Relaxed crystal structures

Pm2SeO6 (P21/c), relaxed in r2SCAN:
{"group": "P2_1/c", "cell": {"a": 5.284, "b": 5.94, "c": 8.873, "beta": 122.89}, "sites": [["Pm", "4e", 0.2781, 0.0832, 0.7468], ["Se", "2a", 0, 0, 0], ["O", "4e", 0.1274, 0.037, 0.23], ["O", "4e", 0.2072, 0.7354, 0.0557], ["O", "4e", 0.3244, 0.1543, 0.0402]]}

Pm15BiSe8O48 (P1), relaxed in r2SCAN:
{"group": "P1", "cell": {"a": 10.688, "b": 10.563, "c": 10.685, "alpha": 63.21, "beta": 112.29, "gamma": 116.76}, "sites": [["Bi", "1a", 0.6662, 0.3634, 0.4217], ["Pm", "1a", 0.332, 0.6394, 0.5865], ["Pm", "1a", 0.9153, 0.1402, 0.6676], ["Pm", "1a", 0.0858, 0.8613, 0.3312], ["Pm", "1a", 0.1682, 0.8611, 0.9158], ["Pm", "1a", 0.8315, 0.1391, 0.0848], ["Pm", "1a", 0.4148, 0.6384, 0.1668], ["Pm", "1a", 0.5858, 0.3621, 0.8329], ["Pm", "1a", 0.168, 0.3601, 0.9152], ["Pm", "1a", 0.8297, 0.6373, 0.0851], ["Pm", "1a", 0.4164, 0.1422, 0.1679], ["Pm", "1a", 0.5851, 0.8604, 0.832], ["Pm", "1a", 0.6688, 0.8615, 0.415], ["Pm", "1a", 0.331, 0.1374, 0.5861], ["Pm", "1a", 0.9161, 0.6399, 0.6686], ["Pm", "1a", 0.0861, 0.3612, 0.3313], ["Se", "1a", -0.0007, -0.0006, -0.0002], ["Se", "1a", 0.0021, 0.5007, 0.4986], ["Se", "1a", 0.4993, 0.5006, 0.5002], ["Se", "1a", 0.4999, 0.0003, 0.0002], ["Se", "1a", 0.4997, -0.0008, 0.5], ["Se", "1a", 0.499, 0.5004, -0.0022], ["Se", "1a", 0.0001, 0.4999, -0.0001], ["Se", "1a", 0.0003, 0.0001, 0.5], ["O", "1a", 0.9043, 0.4366, 0.1335], ["O", "1a", 0.096, 0.5632, 0.8661], ["O", "1a", 0.1376, 0.5648, 0.4047], ["O", "1a", 0.8658, 0.436, 0.5948], ["O", "1a", 0.3391, 0.8955, 0.3971], ["O", "1a", 0.6599, 0.102, 0.6051], ["O", "1a", 0.9007, 0.6063, 0.3394], ["O", "1a", 0.1049, 0.3975, 0.6612], ["O", "1a", 0.0557, 0.8369, 0.0967], ["O", "1a", 0.9426, 0.162, 0.9027], ["O", "1a", 0.0971, 0.662, 0.5573], ["O", "1a", 0.91, 0.3391, 0.4434], ["O", "1a", 0.4039, 0.9357, 0.6344], ["O", "1a", 0.5938, 0.0602, 0.366], ["O", "1a", 0.6337, 0.0625, 0.9045], ["O", "1a", 0.3662, 0.9387, 0.0955], ["O", "1a", 0.8397, 0.3967, 0.8955], ["O", "1a", 0.1607, 0.6032, 0.104], ["O", "1a", 0.3968, 0.1045, 0.8394], ["O", "1a", 0.6032, 0.8959, 0.1606], ["O", "1a", 0.5581, 0.3375, 0.5964], ["O", "1a", 0.4439, 0.6623, 0.4026], ["O", "1a", 0.5975, 0.1627, 0.0567], ["O", "1a", 0.4024, 0.8379, 0.9435], ["O", "1a", 0.4041, 0.4352, 0.6338], ["O", "1a", 0.5975, 0.5647, 0.3665], ["O", "1a", 0.6317, 0.5684, 0.8982], ["O", "1a", 0.3664, 0.4347, 0.0965], ["O", "1a", 0.8392, 0.8957, 0.8964], ["O", "1a", 0.1602, 0.1032, 0.1036], ["O", "1a", 0.3936, 0.6043, 0.8401], ["O", "1a", 0.604, 0.3969, 0.152], ["O", "1a", 0.557, 0.837, 0.5976], ["O", "1a", 0.4413, 0.161, 0.4037], ["O", "1a", 0.5959, 0.6618, 0.0568], ["O", "1a", 0.4012, 0.3388, 0.9392], ["O", "1a", 0.9041, 0.937, 0.134], ["O", "1a", 0.095, 0.0629, 0.8657], ["O", "1a", 0.1341, 0.0633, 0.4043], ["O", "1a", 0.8667, 0.9369, 0.5961], ["O", "1a", 0.3415, 0.3967, 0.396], ["O", "1a", 0.66, 0.6029, 0.6042], ["O", "1a", 0.8963, 0.1037, 0.3399], ["O", "1a", 0.1043, 0.8962, 0.6607], ["O", "1a", 0.0567, 0.3374, 0.0967], ["O", "1a", 0.9433, 0.6622, 0.9031], ["O", "1a", 0.0978, 0.1622, 0.557], ["O", "1a", 0.9034, 0.8377, 0.4434]]}

Pm15AsSe8O48 (P1), relaxed in r2SCAN:
{"group": "P1", "cell": {"a": 10.641, "b": 10.568, "c": 10.718, "alpha": 63.17, "beta": 112.52, "gamma": 116.74}, "sites": [["As", "1a", 0.6666, 0.3781, 0.459], ["Pm", "1a", 0.3317, 0.6434, 0.5898], ["Pm", "1a", 0.908, 0.1392, 0.6638], ["Pm", "1a", 0.0883, 0.8656, 0.3292], ["Pm", "1a", 0.1692, 0.8647, 0.918], ["Pm", "1a", 0.8326, 0.1386, 0.0859], ["Pm", "1a", 0.4175, 0.6341, 0.1646], ["Pm", "1a", 0.588, 0.3637, 0.8389], ["Pm", "1a", 0.1652, 0.3564, 0.9148], ["Pm", "1a", 0.8267, 0.6353, 0.0847], ["Pm", "1a", 0.4236, 0.1534, 0.1725], ["Pm", "1a", 0.5834, 0.8598, 0.832], ["Pm", "1a", 0.6679, 0.8671, 0.4143], ["Pm", "1a", 0.3319, 0.1318, 0.5879], ["Pm", "1a", 0.9188, 0.6463, 0.6698], ["Pm", "1a", 0.0858, 0.3593, 0.3316], ["Se", "1a", -0.0027, -0.0009, -0.0015], ["Se", "1a", -0.0016, 0.502, 0.4891], ["Se", "1a", 0.4982, 0.5016, 0.5006], ["Se", "1a", 0.5001, 0.0011, 0.0029], ["Se", "1a", 0.4992, 0, 0.5017], ["Se", "1a", 0.4976, 0.5007, -0.0076], ["Se", "1a", 0.0024, 0.5007, 0], ["Se", "1a", 0.0005, 0.0015, 0.5002], ["O", "1a", 0.9064, 0.4379, 0.1328], ["O", "1a", 0.0965, 0.5623, 0.8659], ["O", "1a", 0.1429, 0.5592, 0.4111], ["O", "1a", 0.8421, 0.4458, 0.5771], ["O", "1a", 0.3393, 0.8908, 0.3982], ["O", "1a", 0.655, 0.0929, 0.616], ["O", "1a", 0.9089, 0.6142, 0.3322], ["O", "1a", 0.086, 0.3947, 0.6616], ["O", "1a", 0.0559, 0.838, 0.0954], ["O", "1a", 0.938, 0.1605, 0.902], ["O", "1a", 0.0912, 0.6591, 0.5548], ["O", "1a", 0.9083, 0.3412, 0.4401], ["O", "1a", 0.3967, 0.9253, 0.6354], ["O", "1a", 0.596, 0.0618, 0.3706], ["O", "1a", 0.6342, 0.0589, 0.9092], ["O", "1a", 0.3669, 0.948, 0.0944], ["O", "1a", 0.8402, 0.398, 0.8952], ["O", "1a", 0.1645, 0.6029, 0.1043], ["O", "1a", 0.3999, 0.1071, 0.8387], ["O", "1a", 0.6018, 0.8941, 0.164], ["O", "1a", 0.5677, 0.335, 0.5954], ["O", "1a", 0.4473, 0.6612, 0.3972], ["O", "1a", 0.6014, 0.1637, 0.0588], ["O", "1a", 0.4002, 0.8377, 0.9475], ["O", "1a", 0.4054, 0.4318, 0.6336], ["O", "1a", 0.6059, 0.5505, 0.3751], ["O", "1a", 0.6265, 0.5789, 0.8851], ["O", "1a", 0.3676, 0.4283, 0.0972], ["O", "1a", 0.8376, 0.8941, 0.8966], ["O", "1a", 0.1595, 0.1039, 0.1027], ["O", "1a", 0.386, 0.6037, 0.8406], ["O", "1a", 0.6073, 0.4008, 0.1348], ["O", "1a", 0.5569, 0.8349, 0.5974], ["O", "1a", 0.4353, 0.1541, 0.4085], ["O", "1a", 0.5936, 0.6606, 0.0553], ["O", "1a", 0.3972, 0.3403, 0.9312], ["O", "1a", 0.903, 0.9363, 0.1334], ["O", "1a", 0.0921, 0.0655, 0.8632], ["O", "1a", 0.1334, 0.0672, 0.4029], ["O", "1a", 0.8675, 0.934, 0.5986], ["O", "1a", 0.3459, 0.3952, 0.398], ["O", "1a", 0.659, 0.6009, 0.6034], ["O", "1a", 0.8936, 0.104, 0.3417], ["O", "1a", 0.1079, 0.8986, 0.6603], ["O", "1a", 0.0582, 0.3373, 0.0969], ["O", "1a", 0.9453, 0.6633, 0.9035], ["O", "1a", 0.0974, 0.1627, 0.5577], ["O", "1a", 0.9041, 0.8397, 0.4429]]}

Pm16MoSe7O48 (P-1), relaxed in r2SCAN:
{"group": "P-1", "cell": {"a": 10.608, "b": 10.68, "c": 10.703, "alpha": 67.9, "beta": 63.33, "gamma": 63.32}, "sites": [["Pm", "2i", 0.1397, 0.669, 0.5843], ["Pm", "2i", 0.1413, 0.0851, 0.6651], ["Pm", "2i", 0.1416, 0.1696, 0.0849], ["Pm", "2i", 0.142, 0.5804, 0.1698], ["Pm", "2i", 0.3611, 0.3316, 0.4161], ["Pm", "2i", 0.3609, 0.4161, 0.8305], ["Pm", "2i", 0.3612, 0.9148, 0.3307], ["Pm", "2i", 0.3648, 0.8303, 0.9144], ["Mo", "1a", 0, 0, 0], ["Se", "1b", 0, 0, 0.5], ["Se", "1c", 0, 0.5, 0], ["Se", "1d", 0.5, 0, 0], ["Se", "1e", 0.5, 0.5, 0], ["Se", "1f", 0.5, 0, 0.5], ["Se", "1g", 0, 0.5, 0.5], ["Se", "1h", 0.5, 0.5, 0.5], ["O", "2i", 0.0562, 0.9065, 0.8543], ["O", "2i", 0.0585, 0.3649, 0.9072], ["O", "2i", 0.0607, 0.866, 0.4048], ["O", "2i", 0.062, 0.4028, 0.3675], ["O", "2i", 0.1027, 0.1038, 0.3393], ["O", "2i", 0.1028, 0.3398, 0.6039], ["O", "2i", 0.1037, 0.6009, 0.8382], ["O", "2i", 0.111, 0.8272, 0.1027], ["O", "2i", 0.1633, 0.4021, 0.0548], ["O", "2i", 0.1626, 0.5552, 0.4036], ["O", "2i", 0.1637, 0.9033, 0.5529], ["O", "2i", 0.1733, 0.0567, 0.8948], ["O", "2i", 0.3374, 0.9443, 0.0944], ["O", "2i", 0.3384, 0.097, 0.443], ["O", "2i", 0.3381, 0.4438, 0.5963], ["O", "2i", 0.3379, 0.596, 0.9443], ["O", "2i", 0.3973, 0.66, 0.3958], ["O", "2i", 0.3969, 0.8961, 0.6599], ["O", "2i", 0.3981, 0.3947, 0.161], ["O", "2i", 0.4003, 0.1608, 0.8946], ["O", "2i", 0.4346, 0.0965, 0.134], ["O", "2i", 0.4369, 0.5965, 0.6334], ["O", "2i", 0.4381, 0.1339, 0.5952], ["O", "2i", 0.4387, 0.6331, 0.0956]]}

Pm15LuSe8O48 (P1), relaxed in r2SCAN:
{"group": "P1", "cell": {"a": 10.652, "b": 10.56, "c": 10.666, "alpha": 63.18, "beta": 112.47, "gamma": 116.89}, "sites": [["Lu", "1a", 0.6671, 0.361, 0.4203], ["Pm", "1a", 0.3311, 0.6388, 0.5839], ["Pm", "1a", 0.9136, 0.14, 0.6668], ["Pm", "1a", 0.0842, 0.8617, 0.3318], ["Pm", "1a", 0.1676, 0.8617, 0.9155], ["Pm", "1a", 0.832, 0.1392, 0.0853], ["Pm", "1a", 0.4148, 0.6386, 0.1684], ["Pm", "1a", 0.5856, 0.36, 0.8329], ["Pm", "1a", 0.1679, 0.3602, 0.9146], ["Pm", "1a", 0.832, 0.6372, 0.0883], ["Pm", "1a", 0.4167, 0.1404, 0.171], ["Pm", "1a", 0.5848, 0.8613, 0.8327], ["Pm", "1a", 0.6685, 0.8617, 0.4152], ["Pm", "1a", 0.3318, 0.1402, 0.5854], ["Pm", "1a", 0.915, 0.639, 0.668], ["Pm", "1a", 0.0832, 0.3606, 0.3315], ["Se", "1a", -0.0008, 0.0001, -0.0002], ["Se", "1a", -0.0051, 0.4997, 0.4974], ["Se", "1a", 0.5006, 0.4977, 0.4996], ["Se", "1a", 0.4996, 0.0001, 0.0011], ["Se", "1a", 0.5026, 0.0035, 0.5003], ["Se", "1a", 0.5008, 0.4992, 0.0033], ["Se", "1a", 0.0001, 0.5, -0.0004], ["Se", "1a", 0.0001, 0.0004, 0.5005], ["O", "1a", 0.9019, 0.4347, 0.1325], ["O", "1a", 0.0975, 0.5639, 0.8665], ["O", "1a", 0.1303, 0.5634, 0.4021], ["O", "1a", 0.8587, 0.436, 0.5915], ["O", "1a", 0.3399, 0.9002, 0.396], ["O", "1a", 0.6624, 0.1094, 0.6019], ["O", "1a", 0.8923, 0.605, 0.3394], ["O", "1a", 0.0995, 0.395, 0.6581], ["O", "1a", 0.0571, 0.8381, 0.0975], ["O", "1a", 0.9415, 0.1621, 0.9025], ["O", "1a", 0.0951, 0.6609, 0.5571], ["O", "1a", 0.8948, 0.3386, 0.439], ["O", "1a", 0.4056, 0.9407, 0.6333], ["O", "1a", 0.5975, 0.0621, 0.3672], ["O", "1a", 0.6329, 0.0647, 0.9034], ["O", "1a", 0.3666, 0.9363, 0.0981], ["O", "1a", 0.8402, 0.3962, 0.8942], ["O", "1a", 0.1598, 0.6036, 0.1051], ["O", "1a", 0.3948, 0.1042, 0.8409], ["O", "1a", 0.605, 0.8962, 0.1606], ["O", "1a", 0.5588, 0.3362, 0.597], ["O", "1a", 0.4447, 0.6611, 0.4015], ["O", "1a", 0.5981, 0.1624, 0.0586], ["O", "1a", 0.4019, 0.8379, 0.9433], ["O", "1a", 0.4045, 0.4358, 0.6336], ["O", "1a", 0.5952, 0.5541, 0.3661], ["O", "1a", 0.6351, 0.5597, 0.9087], ["O", "1a", 0.3648, 0.4366, 0.0961], ["O", "1a", 0.8393, 0.8961, 0.8951], ["O", "1a", 0.1595, 0.1039, 0.1051], ["O", "1a", 0.3965, 0.6023, 0.8393], ["O", "1a", 0.6059, 0.3975, 0.1693], ["O", "1a", 0.5572, 0.8392, 0.5984], ["O", "1a", 0.4508, 0.1697, 0.4026], ["O", "1a", 0.5968, 0.6635, 0.0568], ["O", "1a", 0.4045, 0.3366, 0.9465], ["O", "1a", 0.902, 0.9356, 0.1332], ["O", "1a", 0.0966, 0.0652, 0.8665], ["O", "1a", 0.1336, 0.0653, 0.4029], ["O", "1a", 0.8668, 0.9353, 0.5979], ["O", "1a", 0.338, 0.3947, 0.3963], ["O", "1a", 0.6608, 0.6032, 0.6025], ["O", "1a", 0.8946, 0.1035, 0.3405], ["O", "1a", 0.1058, 0.8975, 0.66], ["O", "1a", 0.0577, 0.3379, 0.0973], ["O", "1a", 0.9427, 0.6619, 0.9025], ["O", "1a", 0.0965, 0.1631, 0.5573], ["O", "1a", 0.9029, 0.8383, 0.4428]]}

Pm15YSe8O48 (P1), relaxed in r2SCAN:
{"group": "P1", "cell": {"a": 10.66, "b": 10.561, "c": 10.668, "alpha": 63.18, "beta": 112.45, "gamma": 116.88}, "sites": [["Y", "1a", 0.6679, 0.3614, 0.4183], ["Pm", "1a", 0.3313, 0.6391, 0.5842], ["Pm", "1a", 0.9141, 0.1395, 0.6673], ["Pm", "1a", 0.0844, 0.8613, 0.3318], ["Pm", "1a", 0.1678, 0.8614, 0.9152], ["Pm", "1a", 0.8319, 0.1391, 0.0852], ["Pm", "1a", 0.4147, 0.6388, 0.1683], ["Pm", "1a", 0.5853, 0.3603, 0.8325], ["Pm", "1a", 0.1679, 0.3605, 0.9146], ["Pm", "1a", 0.8319, 0.6379, 0.0871], ["Pm", "1a", 0.4161, 0.1399, 0.1701], ["Pm", "1a", 0.5849, 0.8612, 0.8324], ["Pm", "1a", 0.6684, 0.8614, 0.4151], ["Pm", "1a", 0.3319, 0.1398, 0.5852], ["Pm", "1a", 0.9149, 0.639, 0.668], ["Pm", "1a", 0.0838, 0.3607, 0.3316], ["Se", "1a", -0.0005, 0, -0.0001], ["Se", "1a", -0.0032, 0.4996, 0.4984], ["Se", "1a", 0.5003, 0.4986, 0.4998], ["Se", "1a", 0.4997, 0.0001, 0.0007], ["Se", "1a", 0.5019, 0.0024, 0.5002], ["Se", "1a", 0.5004, 0.4995, 0.0022], ["Se", "1a", -0.0001, 0.5, -0.0003], ["Se", "1a", 0.0001, 0.0001, 0.5003], ["O", "1a", 0.9023, 0.4351, 0.1327], ["O", "1a", 0.0971, 0.5639, 0.8665], ["O", "1a", 0.1313, 0.5637, 0.4024], ["O", "1a", 0.8615, 0.4358, 0.5934], ["O", "1a", 0.3399, 0.8991, 0.3957], ["O", "1a", 0.6617, 0.1071, 0.603], ["O", "1a", 0.8929, 0.6038, 0.3396], ["O", "1a", 0.1013, 0.3956, 0.6588], ["O", "1a", 0.0571, 0.838, 0.0975], ["O", "1a", 0.942, 0.162, 0.9025], ["O", "1a", 0.0957, 0.6613, 0.557], ["O", "1a", 0.8979, 0.3381, 0.4405], ["O", "1a", 0.4049, 0.9392, 0.6333], ["O", "1a", 0.5973, 0.0627, 0.367], ["O", "1a", 0.633, 0.0645, 0.9033], ["O", "1a", 0.3665, 0.9361, 0.0976], ["O", "1a", 0.84, 0.3962, 0.8946], ["O", "1a", 0.1597, 0.6036, 0.1049], ["O", "1a", 0.3949, 0.1039, 0.8406], ["O", "1a", 0.6049, 0.8963, 0.1603], ["O", "1a", 0.558, 0.3369, 0.5974], ["O", "1a", 0.4438, 0.6616, 0.4019], ["O", "1a", 0.5977, 0.1623, 0.0582], ["O", "1a", 0.4021, 0.8379, 0.943], ["O", "1a", 0.4041, 0.4363, 0.6337], ["O", "1a", 0.5954, 0.5576, 0.3663], ["O", "1a", 0.6345, 0.561, 0.9071], ["O", "1a", 0.3652, 0.4367, 0.0962], ["O", "1a", 0.8395, 0.8961, 0.8952], ["O", "1a", 0.1597, 0.1038, 0.1049], ["O", "1a", 0.3962, 0.6028, 0.8394], ["O", "1a", 0.6051, 0.3971, 0.1662], ["O", "1a", 0.5572, 0.8387, 0.598], ["O", "1a", 0.4484, 0.1673, 0.4028], ["O", "1a", 0.5969, 0.6631, 0.0569], ["O", "1a", 0.4038, 0.337, 0.9453], ["O", "1a", 0.9024, 0.9357, 0.1333], ["O", "1a", 0.0966, 0.0646, 0.8665], ["O", "1a", 0.1336, 0.0647, 0.403], ["O", "1a", 0.8668, 0.9354, 0.5974], ["O", "1a", 0.3385, 0.3953, 0.3962], ["O", "1a", 0.6605, 0.6036, 0.6031], ["O", "1a", 0.8949, 0.1034, 0.3403], ["O", "1a", 0.1054, 0.897, 0.66], ["O", "1a", 0.0574, 0.3379, 0.0972], ["O", "1a", 0.9426, 0.662, 0.9025], ["O", "1a", 0.0968, 0.1627, 0.5572], ["O", "1a", 0.9028, 0.8381, 0.4427]]}

Pm15ScSe8O48 (P1), relaxed in r2SCAN:
{"group": "P1", "cell": {"a": 10.63, "b": 10.537, "c": 10.667, "alpha": 63.21, "beta": 112.51, "gamma": 116.9}, "sites": [["Sc", "1a", 0.6632, 0.3577, 0.4322], ["Pm", "1a", 0.3306, 0.6389, 0.5841], ["Pm", "1a", 0.9125, 0.1407, 0.6656], ["Pm", "1a", 0.0846, 0.8633, 0.3311], ["Pm", "1a", 0.1676, 0.8622, 0.9164], ["Pm", "1a", 0.8322, 0.1393, 0.0856], ["Pm", "1a", 0.415, 0.6367, 0.1685], ["Pm", "1a", 0.5865, 0.3595, 0.8343], ["Pm", "1a", 0.1674, 0.3592, 0.9138], ["Pm", "1a", 0.8312, 0.6356, 0.09], ["Pm", "1a", 0.4189, 0.1435, 0.1728], ["Pm", "1a", 0.5846, 0.861, 0.8336], ["Pm", "1a", 0.6687, 0.8629, 0.415], ["Pm", "1a", 0.3311, 0.1401, 0.5872], ["Pm", "1a", 0.9156, 0.6397, 0.6679], ["Pm", "1a", 0.0823, 0.3601, 0.3309], ["Se", "1a", -0.0015, 0, -0.0007], ["Se", "1a", -0.0089, 0.5003, 0.4939], ["Se", "1a", 0.5011, 0.4956, 0.4998], ["Se", "1a", 0.4994, -0.0002, 0.0025], ["Se", "1a", 0.5048, 0.0065, 0.5009], ["Se", "1a", 0.5009, 0.4984, 0.0039], ["Se", "1a", 0.0005, 0.5, -0.0009], ["Se", "1a", 0.0001, 0.0008, 0.5007], ["O", "1a", 0.901, 0.4335, 0.1313], ["O", "1a", 0.0984, 0.5643, 0.8665], ["O", "1a", 0.1304, 0.5614, 0.4035], ["O", "1a", 0.8502, 0.4378, 0.5838], ["O", "1a", 0.3408, 0.9044, 0.3961], ["O", "1a", 0.6637, 0.1131, 0.6023], ["O", "1a", 0.8963, 0.6114, 0.3368], ["O", "1a", 0.0931, 0.3937, 0.6573], ["O", "1a", 0.057, 0.8383, 0.097], ["O", "1a", 0.94, 0.1618, 0.9021], ["O", "1a", 0.0937, 0.66, 0.5572], ["O", "1a", 0.8897, 0.3401, 0.4356], ["O", "1a", 0.4067, 0.9434, 0.6332], ["O", "1a", 0.599, 0.0624, 0.3687], ["O", "1a", 0.6324, 0.0646, 0.9043], ["O", "1a", 0.3669, 0.9372, 0.0995], ["O", "1a", 0.8406, 0.3961, 0.893], ["O", "1a", 0.16, 0.6034, 0.1056], ["O", "1a", 0.3944, 0.1043, 0.8421], ["O", "1a", 0.6052, 0.8954, 0.1615], ["O", "1a", 0.5601, 0.3338, 0.5991], ["O", "1a", 0.4468, 0.66, 0.3998], ["O", "1a", 0.599, 0.1626, 0.0601], ["O", "1a", 0.4011, 0.8375, 0.9445], ["O", "1a", 0.4057, 0.436, 0.6339], ["O", "1a", 0.5942, 0.5427, 0.3675], ["O", "1a", 0.635, 0.5601, 0.9084], ["O", "1a", 0.3636, 0.4353, 0.0956], ["O", "1a", 0.8387, 0.8956, 0.8947], ["O", "1a", 0.1592, 0.1043, 0.1051], ["O", "1a", 0.3956, 0.6018, 0.8386], ["O", "1a", 0.6062, 0.3981, 0.1694], ["O", "1a", 0.5576, 0.8405, 0.599], ["O", "1a", 0.4576, 0.1765, 0.4042], ["O", "1a", 0.5959, 0.6638, 0.0564], ["O", "1a", 0.4044, 0.336, 0.9461], ["O", "1a", 0.9011, 0.9352, 0.1328], ["O", "1a", 0.0964, 0.0664, 0.866], ["O", "1a", 0.1338, 0.0674, 0.4027], ["O", "1a", 0.8669, 0.9342, 0.5988], ["O", "1a", 0.3371, 0.3925, 0.3981], ["O", "1a", 0.6616, 0.603, 0.6001], ["O", "1a", 0.8936, 0.1035, 0.3411], ["O", "1a", 0.107, 0.8986, 0.6599], ["O", "1a", 0.0584, 0.3378, 0.097], ["O", "1a", 0.9426, 0.6618, 0.9024], ["O", "1a", 0.0956, 0.1639, 0.5575], ["O", "1a", 0.9033, 0.8389, 0.4425]]}

Pm15SbSe8O48 (P1), relaxed in r2SCAN:
{"group": "P1", "cell": {"a": 10.694, "b": 10.524, "c": 10.713, "alpha": 63.22, "beta": 112.29, "gamma": 116.82}, "sites": [["Sb", "1a", 0.665, 0.3497, 0.4479], ["Pm", "1a", 0.333, 0.6359, 0.59], ["Pm", "1a", 0.9171, 0.1406, 0.6679], ["Pm", "1a", 0.0859, 0.8619, 0.3306], ["Pm", "1a", 0.1686, 0.8606, 0.9178], ["Pm", "1a", 0.8311, 0.1387, 0.0855], ["Pm", "1a", 0.4169, 0.6341, 0.1675], ["Pm", "1a", 0.5874, 0.3651, 0.8349], ["Pm", "1a", 0.1661, 0.3597, 0.9148], ["Pm", "1a", 0.8255, 0.634, 0.0861], ["Pm", "1a", 0.4185, 0.1511, 0.1652], ["Pm", "1a", 0.5849, 0.8597, 0.8339], ["Pm", "1a", 0.6684, 0.8625, 0.4149], ["Pm", "1a", 0.3294, 0.1399, 0.5876], ["Pm", "1a", 0.9164, 0.6402, 0.6694], ["Pm", "1a", 0.0865, 0.3612, 0.3303], ["Se", "1a", -0.0018, -0.0016, 0], ["Se", "1a", 0.0018, 0.5012, 0.4949], ["Se", "1a", 0.5011, 0.5033, 0.4984], ["Se", "1a", 0.4994, 0.0007, 0.0015], ["Se", "1a", 0.4952, -0.0002, 0.4983], ["Se", "1a", 0.4969, 0.5017, -0.0092], ["Se", "1a", 0.0003, 0.5002, 0.0002], ["Se", "1a", -0.0002, 0, 0.5002], ["O", "1a", 0.9042, 0.4354, 0.1335], ["O", "1a", 0.096, 0.5646, 0.8664], ["O", "1a", 0.1421, 0.5626, 0.4087], ["O", "1a", 0.858, 0.4338, 0.5897], ["O", "1a", 0.3364, 0.8901, 0.4038], ["O", "1a", 0.6618, 0.1182, 0.5969], ["O", "1a", 0.9086, 0.6112, 0.3374], ["O", "1a", 0.1008, 0.3962, 0.6621], ["O", "1a", 0.0541, 0.8357, 0.0964], ["O", "1a", 0.9413, 0.1615, 0.9027], ["O", "1a", 0.0951, 0.6596, 0.5583], ["O", "1a", 0.9125, 0.339, 0.4431], ["O", "1a", 0.4078, 0.9417, 0.6368], ["O", "1a", 0.5882, 0.0579, 0.3652], ["O", "1a", 0.6341, 0.0607, 0.9074], ["O", "1a", 0.3656, 0.9441, 0.0942], ["O", "1a", 0.8401, 0.3965, 0.8953], ["O", "1a", 0.1614, 0.6028, 0.1049], ["O", "1a", 0.399, 0.1063, 0.839], ["O", "1a", 0.6012, 0.8949, 0.1626], ["O", "1a", 0.5639, 0.3358, 0.5931], ["O", "1a", 0.4433, 0.6627, 0.4067], ["O", "1a", 0.5986, 0.1641, 0.0568], ["O", "1a", 0.4013, 0.837, 0.9465], ["O", "1a", 0.4041, 0.4264, 0.6327], ["O", "1a", 0.6018, 0.5697, 0.3701], ["O", "1a", 0.6261, 0.5812, 0.8841], ["O", "1a", 0.3679, 0.4288, 0.0965], ["O", "1a", 0.838, 0.8947, 0.8967], ["O", "1a", 0.1596, 0.1034, 0.1032], ["O", "1a", 0.3873, 0.6065, 0.8401], ["O", "1a", 0.6046, 0.3988, 0.1319], ["O", "1a", 0.5592, 0.8428, 0.6003], ["O", "1a", 0.4371, 0.1607, 0.4033], ["O", "1a", 0.5934, 0.6609, 0.0557], ["O", "1a", 0.396, 0.3418, 0.928], ["O", "1a", 0.9032, 0.9363, 0.134], ["O", "1a", 0.0943, 0.0627, 0.8659], ["O", "1a", 0.1338, 0.0646, 0.405], ["O", "1a", 0.8663, 0.9363, 0.5964], ["O", "1a", 0.3445, 0.3983, 0.3935], ["O", "1a", 0.659, 0.6005, 0.6083], ["O", "1a", 0.8955, 0.1035, 0.3406], ["O", "1a", 0.1042, 0.8964, 0.661], ["O", "1a", 0.0568, 0.337, 0.0962], ["O", "1a", 0.9427, 0.6621, 0.9042], ["O", "1a", 0.0973, 0.1632, 0.5571], ["O", "1a", 0.9033, 0.837, 0.4441]]}

Pm16CrSe7O48 (P-1), relaxed in r2SCAN:
{"group": "P-1", "cell": {"a": 10.557, "b": 10.66, "c": 10.66, "alpha": 67.95, "beta": 63.31, "gamma": 63.2}, "sites": [["Pm", "2i", 0.1377, 0.0832, 0.1684], ["Pm", "2i", 0.1379, 0.6715, 0.0853], ["Pm", "2i", 0.1393, 0.5848, 0.6692], ["Pm", "2i", 0.1408, 0.1698, 0.5824], ["Pm", "2i", 0.3584, 0.9172, 0.8317], ["Pm", "2i", 0.3602, 0.331, 0.916], ["Pm", "2i", 0.3613, 0.4151, 0.3308], ["Pm", "2i", 0.3613, 0.8311, 0.4147], ["Cr", "1a", 0, 0, 0], ["Se", "1b", 0, 0, 0.5], ["Se", "1c", 0, 0.5, 0], ["Se", "1d", 0.5, 0, 0], ["Se", "1e", 0.5, 0.5, 0], ["Se", "1f", 0.5, 0, 0.5], ["Se", "1g", 0, 0.5, 0.5], ["Se", "1h", 0.5, 0.5, 0.5], ["O", "2i", 0.0623, 0.8635, 0.9048], ["O", "2i", 0.0624, 0.9029, 0.3663], ["O", "2i", 0.0635, 0.4026, 0.8663], ["O", "2i", 0.0644, 0.367, 0.402], ["O", "2i", 0.1026, 0.1048, 0.8356], ["O", "2i", 0.1027, 0.3395, 0.1048], ["O", "2i", 0.1025, 0.6053, 0.3403], ["O", "2i", 0.1043, 0.8401, 0.6035], ["O", "2i", 0.1622, 0.0566, 0.4017], ["O", "2i", 0.1629, 0.4035, 0.556], ["O", "2i", 0.1627, 0.5557, 0.9036], ["O", "2i", 0.1659, 0.9026, 0.0561], ["O", "2i", 0.3361, 0.097, 0.9444], ["O", "2i", 0.3367, 0.445, 0.0969], ["O", "2i", 0.3374, 0.5969, 0.4434], ["O", "2i", 0.3373, 0.9435, 0.5962], ["O", "2i", 0.3964, 0.6617, 0.8961], ["O", "2i", 0.3968, 0.3957, 0.6602], ["O", "2i", 0.3978, 0.1595, 0.394], ["O", "2i", 0.3983, 0.8954, 0.1604], ["O", "2i", 0.4351, 0.0981, 0.633], ["O", "2i", 0.4361, 0.634, 0.5967], ["O", "2i", 0.4375, 0.1336, 0.0965], ["O", "2i", 0.438, 0.5956, 0.1342]]}
